Relaxed structures from a DFT study of H2 adsorbed on hydroxylated hexagonal La2O3(0001), with 10.0 OH per nm²

They can include metastable forms and reference structures, such as a clean host or a free molecule. Learned potentials proposed many of the starting structures, and made any amorphous part.

A slab (H14La36O60), relaxed in r2SCAN+rVV10 with the first 45 atoms held:
110
Lattice="11.7859 0 0 -5.893 10.2069 0 0 0 29" pbc="T T F"
O 1.963 1.134 5
O 5.891 1.134 5
O 9.82 1.134 5
O -0.001 4.536 5
O 3.927 4.536 5
O 7.856 4.536 5
O -1.966 7.938 5
O 1.963 7.938 5
O 5.891 7.938 5
La -0.001 2.267 5.603
La 3.928 2.267 5.603
La 7.856 2.267 5.603
La -1.965 5.67 5.603
La 1.963 5.67 5.603
La 5.892 5.67 5.603
La -3.93 9.072 5.603
La -0.001 9.072 5.603
La 3.928 9.072 5.603
O 3.926 0 7.106
O 7.855 0 7.106
O 11.784 0 7.106
O 1.962 3.402 7.106
O 5.891 3.402 7.106
O 9.82 3.402 7.106
O -0.002 6.805 7.106
O 3.926 6.805 7.106
O 7.855 6.805 7.106
La 1.96 1.131 8.585
La 5.888 1.131 8.585
La 9.817 1.131 8.585
La -0.005 4.533 8.585
La 3.924 4.533 8.585
La 7.853 4.533 8.585
La -1.969 7.936 8.585
La 1.96 7.936 8.585
La 5.888 7.936 8.585
O -0.004 2.265 9.241
O 3.924 2.265 9.241
O 7.853 2.265 9.241
O -1.968 5.668 9.241
O 1.96 5.668 9.241
O 5.889 5.668 9.241
O -3.933 9.07 9.241
O -0.004 9.07 9.241
O 3.924 9.07 9.241
O 5.88 1.048 11.012
O 1.891 1.156 11.038
O 9.89 1.181 11.045
O 5.885 7.936 10.963
O 3.973 4.567 11.11
O 7.78 4.572 11.081
O -1.915 7.88 11.122
O 1.943 7.907 11.129
O -0.002 4.562 11.257
La 3.905 2.209 11.68
La 7.852 2.22 11.687
La 2.043 5.646 11.748
La 5.887 5.783 11.735
La -3.963 9.074 11.748
La 0 9.073 11.659
La 3.988 9.114 11.747
La 0.002 2.249 11.797
La -2.067 5.632 11.75
O 5.844 2.775 13.214
O 2.483 3.167 13.332
O 9.173 3.261 13.35
O -4.045 7.137 13.305
O 4.046 7.285 13.314
O 6.031 9.866 13.251
O 3.627 0.131 13.416
O 8.149 0.251 13.4
H 5.88 3.65 13.678
O 0.047 8.673 13.992
O 1.741 5.798 14.133
O -1.667 5.856 14.121
O 5.847 5.188 14.237
O -0.101 2.363 14.324
La 1.916 1.278 14.71
La 5.893 7.818 14.741
La 5.897 0.777 14.768
La 8.064 4.726 14.821
La 9.633 1.42 14.861
La 3.684 4.565 14.858
La -1.995 8.016 14.914
La 2.107 7.991 14.892
La 0 4.631 15.153
O 4.149 2.241 15.722
O 7.406 2.502 15.736
O 4.318 9.422 15.782
O -4.094 9.379 15.891
O 3.896 6.585 16.232
O 7.935 6.665 16.331
O 0.072 6.882 16.272
O -1.901 3.634 16.389
O 1.837 3.559 16.4
O 1.674 9.909 16.404
H 3.808 9.383 16.601
O -1.131 9.658 16.561
H 4.032 2.224 16.676
H 7.511 2.221 16.651
H -4.073 8.851 16.695
H 0.938 9.753 17.012
H -1.884 10.075 16.99
H -0.033 7.349 17.106
H 0.006 0.887 17.185
H 0.015 1.636 17.224
H 3.887 6.718 17.183
H 1.96 3.503 17.35
H 9.648 3.606 17.319
H 7.994 6.533 17.281

A slab (H14La36O60), relaxed in r2SCAN+rVV10 with the first 45 atoms held:
110
Lattice="11.7859 0 0 -5.893 10.2069 0 0 0 29" pbc="T T F"
O 1.963 1.134 5
O 5.891 1.134 5
O 9.82 1.134 5
O -0.001 4.536 5
O 3.927 4.536 5
O 7.856 4.536 5
O -1.966 7.938 5
O 1.963 7.938 5
O 5.891 7.938 5
La -0.001 2.267 5.603
La 3.928 2.267 5.603
La 7.856 2.267 5.603
La -1.965 5.67 5.603
La 1.963 5.67 5.603
La 5.892 5.67 5.603
La -3.93 9.072 5.603
La -0.001 9.072 5.603
La 3.928 9.072 5.603
O 3.926 0 7.106
O 7.855 0 7.106
O 11.784 0 7.106
O 1.962 3.402 7.106
O 5.891 3.402 7.106
O 9.82 3.402 7.106
O -0.002 6.805 7.106
O 3.926 6.805 7.106
O 7.855 6.805 7.106
La 1.96 1.131 8.585
La 5.888 1.131 8.585
La 9.817 1.131 8.585
La -0.005 4.533 8.585
La 3.924 4.533 8.585
La 7.853 4.533 8.585
La -1.969 7.936 8.585
La 1.96 7.936 8.585
La 5.888 7.936 8.585
O -0.004 2.265 9.241
O 3.924 2.265 9.241
O 7.853 2.265 9.241
O -1.968 5.668 9.241
O 1.96 5.668 9.241
O 5.889 5.668 9.241
O -3.933 9.07 9.241
O -0.004 9.07 9.241
O 3.924 9.07 9.241
O 5.88 1.047 11.01
O 1.892 1.159 11.041
O 9.889 1.183 11.046
O 5.885 7.938 10.963
O 3.974 4.569 11.107
O 7.779 4.574 11.079
O -1.915 7.876 11.122
O 1.942 7.902 11.131
O -0.002 4.563 11.26
La 3.909 2.213 11.678
La 7.848 2.221 11.685
La 5.887 5.785 11.736
La -3.96 9.074 11.745
La 0 9.071 11.659
La 3.985 9.115 11.745
La 0.001 2.25 11.794
La -2.068 5.63 11.758
La 2.044 5.642 11.756
O 5.847 2.767 13.217
O 6.032 9.872 13.248
O 2.498 3.175 13.335
O 9.159 3.263 13.35
O -4.043 7.146 13.308
O 4.045 7.3 13.322
O 3.635 0.127 13.407
O 8.143 0.242 13.392
H 5.875 3.648 13.671
O 0.045 8.656 13.989
O -1.676 5.842 14.136
O 1.747 5.789 14.148
O 5.841 5.186 14.224
O -0.102 2.369 14.324
La 1.921 1.28 14.693
La 5.897 7.834 14.743
La 5.895 0.764 14.76
La 9.631 1.42 14.847
La 8.052 4.716 14.834
La 3.691 4.562 14.88
La -2.001 8.009 14.915
La 2.11 7.988 14.889
La 0 4.63 15.175
O 4.15 2.221 15.715
O 7.401 2.483 15.743
O 4.342 9.452 15.794
O -4.084 9.4 15.895
O 3.901 6.607 16.235
O 7.92 6.671 16.322
O 0.076 6.878 16.283
O 1.842 3.527 16.403
O -1.908 3.616 16.391
O 1.677 9.903 16.4
H 7.527 2.162 16.643
H 3.825 9.401 16.608
O -1.122 9.641 16.561
H 4.006 2.216 16.666
H -4.08 8.896 16.714
H 0.94 9.747 17.008
H -1.873 10.066 16.983
H 5.803 4.035 17.143
H -0.039 7.371 17.1
H 3.874 6.752 17.184
H 9.629 3.578 17.317
H 5.609 4.74 17.305
H 7.963 6.552 17.275
H 1.914 3.464 17.358

A slab (H14La36O60), relaxed in r2SCAN+rVV10 with the first 45 atoms held:
110
Lattice="11.7859 0 0 -5.893 10.2069 0 0 0 29" pbc="T T F"
O 1.963 1.134 5
O 5.891 1.134 5
O 9.82 1.134 5
O -0.001 4.536 5
O 3.927 4.536 5
O 7.856 4.536 5
O -1.966 7.938 5
O 1.963 7.938 5
O 5.891 7.938 5
La -0.001 2.267 5.603
La 3.928 2.267 5.603
La 7.856 2.267 5.603
La -1.965 5.67 5.603
La 1.963 5.67 5.603
La 5.892 5.67 5.603
La -3.93 9.072 5.603
La -0.001 9.072 5.603
La 3.928 9.072 5.603
O 3.926 0 7.106
O 7.855 0 7.106
O 11.784 0 7.106
O 1.962 3.402 7.106
O 5.891 3.402 7.106
O 9.82 3.402 7.106
O -0.002 6.805 7.106
O 3.926 6.805 7.106
O 7.855 6.805 7.106
La 1.96 1.131 8.585
La 5.888 1.131 8.585
La 9.817 1.131 8.585
La -0.005 4.533 8.585
La 3.924 4.533 8.585
La 7.853 4.533 8.585
La -1.969 7.936 8.585
La 1.96 7.936 8.585
La 5.888 7.936 8.585
O -0.004 2.265 9.241
O 3.924 2.265 9.241
O 7.853 2.265 9.241
O -1.968 5.668 9.241
O 1.96 5.668 9.241
O 5.889 5.668 9.241
O -3.933 9.07 9.241
O -0.004 9.07 9.241
O 3.924 9.07 9.241
O 5.879 1.047 11.01
O 1.892 1.159 11.041
O 9.889 1.183 11.046
O 5.885 7.938 10.963
O 3.973 4.57 11.106
O 7.779 4.574 11.079
O -1.915 7.876 11.122
O 1.943 7.902 11.131
O -0.002 4.563 11.259
La 3.908 2.213 11.678
La 7.848 2.221 11.684
La 5.887 5.785 11.736
La -3.96 9.074 11.745
La 0 9.071 11.659
La 3.986 9.115 11.745
La 0.001 2.25 11.794
La -2.068 5.63 11.757
La 2.044 5.642 11.756
O 5.847 2.768 13.216
O 6.034 9.871 13.248
O 2.496 3.175 13.334
O 9.159 3.264 13.349
O -4.043 7.144 13.308
O 4.045 7.3 13.322
O 3.635 0.128 13.406
O 8.143 0.243 13.392
H 5.875 3.648 13.671
O 0.045 8.656 13.989
O -1.675 5.843 14.135
O 1.747 5.789 14.148
O 5.841 5.187 14.224
O -0.103 2.368 14.325
La 1.92 1.279 14.692
La 5.897 7.834 14.743
La 5.894 0.765 14.76
La 9.629 1.421 14.848
La 8.052 4.718 14.832
La 3.69 4.562 14.88
La -2 8.009 14.916
La 2.11 7.989 14.89
La 0 4.629 15.175
O 4.149 2.222 15.714
O 7.399 2.486 15.742
O 4.342 9.452 15.793
O -4.083 9.4 15.895
O 3.9 6.608 16.235
O 7.919 6.672 16.322
O 0.075 6.878 16.283
O 1.842 3.529 16.403
O -1.909 3.617 16.39
O 1.678 9.905 16.399
H 7.526 2.167 16.642
H 3.827 9.4 16.608
O -1.122 9.643 16.56
H 4.005 2.215 16.664
H -4.08 8.893 16.713
H 0.941 9.75 17.008
H -1.874 10.068 16.982
H 5.795 4.034 17.144
H -0.038 7.368 17.102
H 3.872 6.752 17.184
H 9.628 3.581 17.317
H 5.602 4.737 17.313
H 7.964 6.551 17.275
H 1.915 3.466 17.358
